Relaxed surfaces of LaScGa (P4/nmm)

Miller indices refer to the conventional cell with roughly a = 4.6 Å, c = 7.6 Å. A slab's termination, or an adsorbate's site, needn't be the most stable one. Unless it was free, the lattice is the bulk crystal's, which may come from another functional.

A (001) slab (2 Ga, 2 La and 2 Sc atoms), relaxed in RPBE:
6
Lattice="4.626 0 0 0 4.626 0 0 0 21.1132" pbc="T T F"
La 1.156 1.156 7.907
Ga 3.469 3.469 8.753
Sc 3.469 1.156 10.557
Sc 1.156 3.469 10.557
Ga 1.156 1.156 12.36
La 3.469 3.469 13.206

A (001) slab with H added as an adsorbate (4 Ga, 1 H, 4 La and 4 Sc atoms), relaxed in RPBE with the first 8 atoms held:
13
Lattice="4.626 4.626 0 -4.626 4.626 0 0 0 21.1132" pbc="T T F"
La 1.156 1.156 6.657
La 1.156 5.782 6.657
Ga -1.156 3.469 7.503
Ga 3.469 3.469 7.503
Sc -1.156 1.156 9.307
Sc -3.469 3.469 9.307
Sc 1.156 3.469 9.307
Sc -1.156 5.782 9.307
Ga 1.14 1.156 11.015
Ga 1.173 5.782 11.015
La -1.156 3.717 12.065
La -1.156 7.848 12.065
H -1.156 5.782 13.215

A (001) slab with H added as an adsorbate (4 Ga, 1 H, 4 La and 4 Sc atoms), relaxed in RPBE with the first 8 atoms held:
13
Lattice="4.626 4.626 0 -4.626 4.626 0 0 0 21.1132" pbc="T T F"
La 1.156 1.156 6.657
La 1.156 5.782 6.657
Ga -1.156 3.469 7.503
Ga 3.469 3.469 7.503
Sc -1.156 1.156 9.307
Sc -3.469 3.469 9.307
Sc 1.156 3.469 9.307
Sc -1.156 5.782 9.307
Ga 1.156 1.156 11.126
Ga 1.156 5.782 11.119
La -1.156 3.469 11.996
La 3.469 3.469 11.996
H 1.156 1.156 12.871
